Relaxed structures: R32 Ga7Te10(01-12) on P3121 AlAsO4(10-12)

1 cell of Ga7Te10(01-12) on 2 of AlAsO4(10-12), with [01-1-1] along [1-210]; the film is strained by −1.8% and −3.0% in the plane and +1.5% along its normal. The learned potential PET-MAD placed the film on the substrate, for up to three pairs of terminations. DFT then relaxed up to 6 Å on each side of the interface, with the rest of the substrate held and the rest of the film rigid, and the same atoms of each slab alone.

The interface (36 Al, 36 As, 56 Ga, 144 O and 80 Te atoms), relaxed in r2SCAN+rVV10:
352
Lattice="9.917 0 0 0 14.1191 0 0 0 64.8" pbc="T T F"
O 1.952 10.131 6.744
O 6.911 10.131 6.744
O 4.357 2.994 6.854
O 9.315 2.994 6.854
Al 1.204 10.624 8.199
Al 6.163 10.624 8.199
As 3.777 3.529 8.262
As 8.735 3.529 8.262
O 1.302 12.415 8.302
O 6.261 12.415 8.302
O 2.121 3.3 8.533
O 7.079 3.3 8.533
O 4.474 10.21 8.492
O 9.432 10.21 8.492
O 4.05 5.206 8.586
O 9.009 5.206 8.586
As 0.341 13.622 8.983
As 5.299 13.622 8.983
O 1.412 0.66 9.634
O 6.371 0.66 9.634
O 2.016 9.915 9.634
O 6.974 9.915 9.634
Al 1.228 2.438 9.727
Al 6.187 2.438 9.727
O 4.495 2.81 9.652
O 9.454 2.81 9.652
O 3.898 7.851 9.783
O 8.857 7.851 9.783
As 3.634 9.521 9.751
As 8.592 9.521 9.751
Al 3.548 6.181 9.867
Al 8.506 6.181 9.867
O 4.324 12.903 10.183
O 9.282 12.903 10.183
O 1.872 5.862 10.305
O 6.83 5.862 10.305
O 1.779 2.931 11.332
O 6.737 2.931 11.332
O 4.163 10.066 11.256
O 9.122 10.066 11.256
O 4.462 5.811 11.666
O 9.42 5.811 11.666
As 1.164 6.375 11.719
As 6.122 6.375 11.719
Al 3.608 13.386 11.71
Al 8.567 13.386 11.71
O 3.748 1.005 11.802
O 8.707 1.005 11.802
O 1.234 8.024 11.82
O 6.193 8.024 11.82
O 1.964 12.819 11.893
O 6.923 12.819 11.893
As 2.744 2.165 12.456
As 7.702 2.165 12.456
Al 0.2 9.298 12.452
Al 5.159 9.298 12.452
O 1.958 5.67 13.013
O 6.917 5.67 13.013
O 4.48 12.693 13.065
O 9.438 12.693 13.065
O 3.716 3.352 13.159
O 8.674 3.352 13.159
Al 3.6 5.103 13.183
Al 8.558 5.103 13.183
O 1.241 10.488 13.159
O 6.2 10.488 13.159
As 1.114 12.169 13.192
As 6.072 12.169 13.192
O 1.759 1.397 13.579
O 6.718 1.397 13.579
O 4.201 8.425 13.637
O 9.159 8.425 13.637
O 4.238 5.591 14.731
O 9.197 5.591 14.731
O 1.722 12.683 14.673
O 6.68 12.683 14.673
Al 1.12 1.886 15.127
Al 6.079 1.886 15.127
As 3.593 8.939 15.118
As 8.551 8.939 15.118
O 1.236 3.636 15.151
O 6.195 3.636 15.151
O 2.001 8.415 15.245
O 6.959 8.415 15.245
O 3.72 10.62 15.151
O 8.679 10.62 15.151
O 4.437 1.319 15.297
O 9.396 1.319 15.297
As 0.252 4.8 15.859
As 5.211 4.8 15.859
Al 2.718 11.86 15.859
Al 7.676 11.86 15.859
O 4.437 8.282 16.421
O 9.396 8.282 16.421
O 2.001 1.185 16.473
O 6.959 1.185 16.473
As 3.593 0.662 16.6
As 8.551 0.662 16.6
O 1.236 5.964 16.568
O 6.195 5.964 16.568
Al 1.12 7.715 16.591
Al 6.079 7.715 16.591
O 3.72 13.1 16.567
O 8.679 13.1 16.567
O 4.238 4.009 16.987
O 9.197 4.009 16.987
O 1.722 11.037 17.046
O 6.68 11.037 17.046
O 4.201 1.176 18.081
O 9.159 1.176 18.081
O 1.759 8.204 18.14
O 6.718 8.204 18.14
Al 3.6 4.498 18.535
Al 8.558 4.498 18.535
As 1.114 11.551 18.526
As 6.072 11.551 18.526
O 3.716 6.249 18.559
O 8.674 6.249 18.559
O 1.241 13.232 18.559
O 6.2 13.232 18.559
O 1.958 3.931 18.706
O 6.917 3.931 18.706
O 4.48 11.027 18.654
O 9.438 11.027 18.654
Al 0.239 0.353 19.267
Al 5.197 0.353 19.267
As 2.731 7.412 19.267
As 7.69 7.412 19.267
O 1.958 10.894 19.829
O 6.917 10.894 19.829
O 4.48 3.798 19.882
O 9.438 3.798 19.882
O 1.241 1.593 19.976
O 6.2 1.593 19.976
As 1.114 3.274 20.009
As 6.072 3.274 20.009
O 3.716 8.576 19.976
O 8.674 8.576 19.976
Al 3.6 10.327 20
Al 8.558 10.327 20
O 1.759 6.621 20.395
O 6.718 6.621 20.395
O 4.201 13.649 20.454
O 9.159 13.649 20.454
O 1.722 3.788 21.489
O 6.68 3.788 21.489
O 4.238 10.816 21.548
O 9.197 10.816 21.548
As 3.593 0.044 21.935
As 8.551 0.044 21.935
Al 1.12 7.11 21.944
Al 6.079 7.11 21.944
O 3.72 1.725 21.968
O 8.679 1.725 21.968
O 1.236 8.861 21.967
O 6.195 8.861 21.967
O 4.405 6.534 22.075
O 9.371 6.522 22.062
O 2.001 13.639 22.062
O 6.959 13.639 22.062
Al 7.627 2.895 22.649
As 5.282 10.104 22.646
Al 2.634 2.881 22.701
As 0.298 10.078 22.655
O 4.458 13.514 23.213
O 9.428 13.556 23.211
O 8.69 4.142 23.311
O 3.719 4.151 23.3
O 1.301 11.23 23.316
O 6.293 11.249 23.283
As 3.637 5.801 23.369
As 8.621 5.794 23.367
O 6.936 6.392 23.448
O 1.953 6.367 23.473
Al 1.133 12.982 23.46
Al 6.122 13.002 23.476
O 4.403 9.346 23.849
O 9.299 9.278 23.815
O 6.592 2.184 23.852
O 1.6 2.291 24.003
O 4.357 6.336 24.786
O 9.342 6.292 24.792
O 1.915 13.524 24.904
O 6.738 13.451 24.992
Al 6.054 6.031 25.123
O 2.125 9.102 25.128
Al 1.107 6.022 25.221
O 6.458 4.402 25.345
Al 8.758 10.031 25.31
O 8.869 11.727 25.266
As 6.134 2.741 25.365
Al 3.721 9.842 25.378
O 7.112 9.469 25.478
O 4.508 2.475 25.629
As 1.247 2.804 25.577
O 1.675 4.45 25.556
O 3.599 11.522 25.734
O 9.56 2.705 26.021
O 8.947 0.017 26.23
As 7.809 12.803 26.22
As 2.668 12.859 26.276
O 6.553 7.003 26.439
O 6.94 2.093 26.648
O 1.4 7.018 26.6
As 1.336 8.709 26.561
O 4.716 9.033 26.612
O 9.674 9.239 26.617
As 6.344 8.664 26.713
O 3.911 13.947 26.682
O 2.12 2.041 26.778
Al 3.813 1.532 26.974
Al 8.579 1.517 26.985
O 2.333 9.337 27.741
O 7.014 9.014 28.207
Te 0.865 12.739 28.331
O 4.381 1.944 28.569
O 8.523 1.338 28.689
Ga 2.275 10.75 28.978
Te 4.206 7.223 29.468
Te 7.966 4.801 29.63
Te 3.519 3.284 29.702
Ga 5.506 5.011 29.681
Ga 6.018 9.076 29.804
Te 4.778 11.348 29.804
Ga 8.131 2.243 30.167
Te 1.344 9.174 30.782
Te 8.761 12.417 30.876
Te 0.626 1.792 31.099
Te 1.468 5.517 31.361
Te 7.587 8.31 31.757
Ga 3.201 10.722 31.916
Ga 3.608 6.753 32.049
Te 6.564 1.241 32.193
Ga 4.568 2.909 32.206
Ga 9.362 10.256 32.167
Ga 0.445 13.692 32.473
Te 2.916 13.073 32.841
Ga 0.899 3.573 32.948
Te 5.427 5.256 33.181
Te 3.753 8.831 33.633
Ga 6.336 9.139 33.947
Te 6.277 11.773 33.963
Te 2.866 2.389 34.196
Te 8.705 4.168 34.383
Te 0.374 10.049 34.572
Ga 7.647 1.779 34.836
Te 9.684 0.091 34.987
Ga 3.698 4.698 35.202
Ga 8.599 11.833 35.245
Te 1.995 6.48 35.848
Te 6.958 7.569 35.854
Ga 0.295 4.692 36.492
Ga 5.32 11.831 36.471
Te 4.231 0.088 36.728
Ga 6.267 1.777 36.878
Te 3.624 10.049 37.137
Te 5.192 4.158 37.315
Te 1.258 2.483 37.618
Te 7.648 11.71 37.731
Ga 7.662 9.073 37.827
Te 0.33 8.876 38.344
Te 8.58 5.32 38.514
Te 1.012 13.054 38.917
Ga 3.141 3.751 38.961
Te 7.54 1.135 39.154
Ga 3.446 13.776 39.235
Ga 9.378 2.981 39.513
Ga 4.429 10.04 39.571
Ga 0.449 6.708 39.852
Te 6.274 8.204 39.931
Ga 0.737 10.802 40.123
Te 2.884 5.998 40.176
Te 5.233 12.379 40.565
Te 3.566 1.822 40.739
Ga 6.152 2.016 41.256
Te 6.167 4.655 41.359
Te 2.629 9.543 41.46
Te 8.602 11.228 41.757
Te 0.271 2.99 41.947
Ga 7.544 8.839 42.21
Te 9.581 7.151 42.361
Ga 8.496 4.773 42.62
Ga 3.595 11.758 42.577
Te 6.855 0.509 43.229
Te 1.892 13.539 43.223
Ga 5.217 4.772 43.845
Ga 0.192 11.752 43.867
Te 4.128 7.148 44.103
Ga 6.164 8.837 44.252
Te 3.521 2.989 44.512
Te 5.089 11.217 44.69
Te 1.155 9.542 44.993
Te 7.545 4.651 45.106
Ga 7.559 2.013 45.202
Te 0.228 1.816 45.719
Te 8.477 12.379 45.888
Te 0.909 5.994 46.292
Ga 3.038 10.811 46.336
Te 7.437 8.195 46.529
Ga 3.343 6.717 46.61
Ga 4.326 2.98 46.945
Ga 9.275 10.04 46.888
Ga 0.346 13.768 47.227
Te 6.172 1.145 47.306
Ga 0.634 3.743 47.497
Te 2.781 13.058 47.551
Te 5.131 5.319 47.94
Te 3.463 8.882 48.114
Ga 6.049 9.075 48.631
Te 6.064 11.714 48.734
Te 2.526 2.483 48.834
Te 8.499 4.168 49.132
Te 0.168 10.049 49.321
Ga 7.441 1.779 49.585
Te 9.478 0.091 49.736
Ga 3.492 4.698 49.952
Ga 8.393 11.833 49.995
Te 1.789 6.48 50.597
Te 6.752 7.569 50.604
Ga 0.089 4.692 51.242
Ga 5.114 11.831 51.22
Te 4.025 0.088 51.478
Ga 6.061 1.777 51.627
Te 3.418 10.049 51.887
Te 4.986 4.158 52.065
Te 1.052 2.483 52.368
Ga 7.44 9.122 52.536
Te 7.456 11.76 52.466
Te 0.073 9.007 53.212
Te 8.396 5.354 53.265
Ga 2.942 3.742 53.74
Te 7.26 1.18 53.935
Te 0.81 13.091 53.866
Ga 3.295 13.704 53.997
Ga 9.134 2.959 54.217
Ga 4.073 10.101 54.406
Ga 0.345 6.756 54.536
Te 5.956 8.173 54.549
Te 2.751 6.02 54.914
Te 5.208 12.361 55.115
Ga 0.577 10.878 55.187
Te 3.319 1.766 55.529
Ga 5.889 2.143 56.082
Ga 7.788 8.99 56.167
Te 2.457 9.556 56.333
Te 5.741 4.715 56.468
Te 9.913 2.99 56.678
Te 8.42 11.332 56.744
Ga 8.2 4.85 56.838
Te 9.398 7.153 57.099
Ga 4.38 13.613 57.559
Te 6.728 0.754 58.044

The strained slab of R32 Ga7Te10(01-12) alone (56 Ga and 80 Te atoms), relaxed in r2SCAN+rVV10:
136
Lattice="9.917 0 0 0 14.1191 0 0 0 43.2" pbc="T T F"
Te 1.854 13.611 6.606
Te 4.305 7.132 7.913
Ga 0.699 12.079 8.012
Ga 5.38 4.778 8.229
Te 5.177 11.253 8.164
Te 3.831 2.78 8.307
Te 7.901 4.682 8.258
Te 1.297 9.606 8.733
Ga 5.901 8.968 8.874
Te 0.5 1.798 9.516
Ga 7.985 2.56 9.635
Te 8.605 12.387 9.728
Ga 3.317 10.87 9.951
Te 1.053 5.957 10.081
Ga 3.448 6.701 10.482
Te 7.716 8.118 10.476
Ga 9.507 10.084 10.719
Ga 4.436 2.934 10.812
Te 6.38 1.168 11.101
Ga 0.499 13.751 11.085
Te 2.976 13.077 11.253
Ga 0.834 3.732 11.364
Te 5.302 5.292 11.717
Te 3.697 8.956 11.815
Ga 6.265 9.104 12.53
Te 6.254 11.746 12.571
Te 2.698 2.45 12.723
Te 8.687 4.162 12.983
Te 0.356 10.043 13.172
Ga 7.629 1.773 13.436
Te 9.666 0.085 13.587
Ga 3.68 4.691 13.803
Ga 8.581 11.826 13.846
Te 1.977 6.473 14.448
Te 6.94 7.562 14.455
Ga 0.277 4.686 15.092
Ga 5.302 11.825 15.071
Te 4.213 0.082 15.329
Ga 6.249 1.771 15.478
Te 3.606 10.042 15.738
Te 5.174 4.151 15.916
Te 1.24 2.476 16.219
Te 7.63 11.704 16.331
Ga 7.644 9.066 16.428
Te 0.312 8.869 16.944
Te 8.562 5.313 17.114
Te 0.994 13.047 17.518
Ga 3.123 3.745 17.562
Te 7.522 1.129 17.755
Ga 3.428 13.77 17.836
Ga 9.36 2.974 18.114
Ga 4.411 10.033 18.171
Ga 0.431 6.702 18.453
Te 6.256 8.198 18.532
Ga 0.719 10.796 18.723
Te 2.866 5.992 18.776
Te 5.215 12.372 19.165
Te 3.548 1.816 19.34
Ga 6.134 2.009 19.857
Te 6.149 4.648 19.959
Te 2.611 9.536 20.06
Te 8.584 11.222 20.358
Te 0.253 2.983 20.547
Ga 7.526 8.832 20.811
Te 9.563 7.144 20.962
Ga 8.478 4.767 21.221
Ga 3.577 11.751 21.177
Te 6.837 0.502 21.83
Te 1.874 13.533 21.823
Ga 5.199 4.765 22.446
Ga 0.174 11.745 22.467
Te 4.11 7.141 22.704
Ga 6.146 8.83 22.853
Te 3.503 2.982 23.113
Te 5.071 11.211 23.29
Te 1.137 9.536 23.594
Te 7.527 4.644 23.706
Ga 7.542 2.007 23.803
Te 0.21 1.809 24.319
Te 8.459 12.373 24.489
Te 0.892 5.988 24.893
Ga 3.02 10.804 24.937
Te 7.419 8.188 25.13
Ga 3.325 6.71 25.21
Ga 4.308 2.973 25.546
Ga 9.257 10.034 25.488
Ga 0.328 13.761 25.827
Te 6.154 1.138 25.907
Ga 0.616 3.736 26.098
Te 2.763 13.051 26.151
Te 5.113 5.313 26.54
Te 3.445 8.876 26.715
Ga 6.031 9.069 27.232
Te 6.046 11.708 27.334
Te 2.508 2.476 27.435
Te 8.481 4.162 27.733
Te 0.15 10.043 27.922
Ga 7.423 1.773 28.186
Te 9.46 0.085 28.337
Ga 3.474 4.691 28.552
Ga 8.375 11.826 28.596
Te 1.771 6.473 29.198
Te 6.734 7.562 29.204
Ga 0.071 4.686 29.842
Ga 5.096 11.825 29.821
Te 4.007 0.082 30.078
Ga 6.043 1.771 30.228
Te 3.4 10.042 30.487
Te 4.968 4.151 30.665
Te 1.034 2.476 30.968
Ga 7.423 9.115 31.137
Te 7.438 11.753 31.067
Te 0.056 9 31.812
Te 8.378 5.348 31.865
Ga 2.924 3.735 32.34
Te 7.242 1.173 32.536
Te 0.792 13.084 32.467
Ga 3.277 13.697 32.597
Ga 9.117 2.953 32.818
Ga 4.055 10.094 33.006
Ga 0.328 6.75 33.137
Te 5.938 8.166 33.149
Te 2.733 6.013 33.515
Te 5.19 12.354 33.716
Ga 0.559 10.872 33.788
Te 3.301 1.76 34.13
Ga 5.871 2.137 34.683
Ga 7.771 8.983 34.768
Te 2.44 9.55 34.933
Te 5.724 4.708 35.069
Te 9.896 2.984 35.279
Te 8.402 11.325 35.345
Ga 8.182 4.843 35.438
Te 9.38 7.147 35.699
Ga 4.363 13.607 36.16
Te 6.71 0.748 36.645
